Relaxed crystal structures

BiTaO4 (P21/c), relaxed in r2SCAN:
{"group": "P2_1/c", "cell": {"a": 7.681, "b": 5.523, "c": 7.87, "beta": 101.56}, "sites": [["Bi", "4e", 0.3541, 0.7793, 0.1262], ["Ta", "4e", 0.1632, 0.2618, 0.3141], ["O", "4e", 0.1736, 0.1724, 0.0517], ["O", "4e", 0.0527, 0.5762, 0.2187], ["O", "4e", 0.3917, 0.473, 0.321], ["O", "4e", 0.3316, -0.0011, 0.3586]]}

SmVO4 (P21/c), relaxed in r2SCAN:
{"group": "P2_1/n", "cell": {"a": 6.857, "b": 7.106, "c": 6.606, "beta": 105.09}, "sites": [["Sm", "4e", 0.2758, 0.1515, 0.096], ["V", "4e", 0.2989, 0.1624, 0.6158], ["O", "4e", 0.2501, -0.0052, 0.4197], ["O", "4e", 0.39, 0.3507, 0.5102], ["O", "4e", 0.4807, 0.102, 0.833], ["O", "4e", 0.1096, 0.2174, 0.7294]]}

BiPO4 (P21/c), relaxed in PBEsol:
{"group": "P2_1/n", "cell": {"a": 6.763, "b": 6.958, "c": 6.467, "beta": 103.98}, "sites": [["Bi", "4e", 0.2843, 0.1447, 0.0873], ["P", "4e", 0.2993, 0.1623, 0.6126], ["O", "4e", 0.2599, 0.0057, 0.4397], ["O", "4e", 0.3793, 0.3423, 0.5158], ["O", "4e", 0.4645, 0.1018, 0.8177], ["O", "4e", 0.1157, 0.205, 0.7092]]}
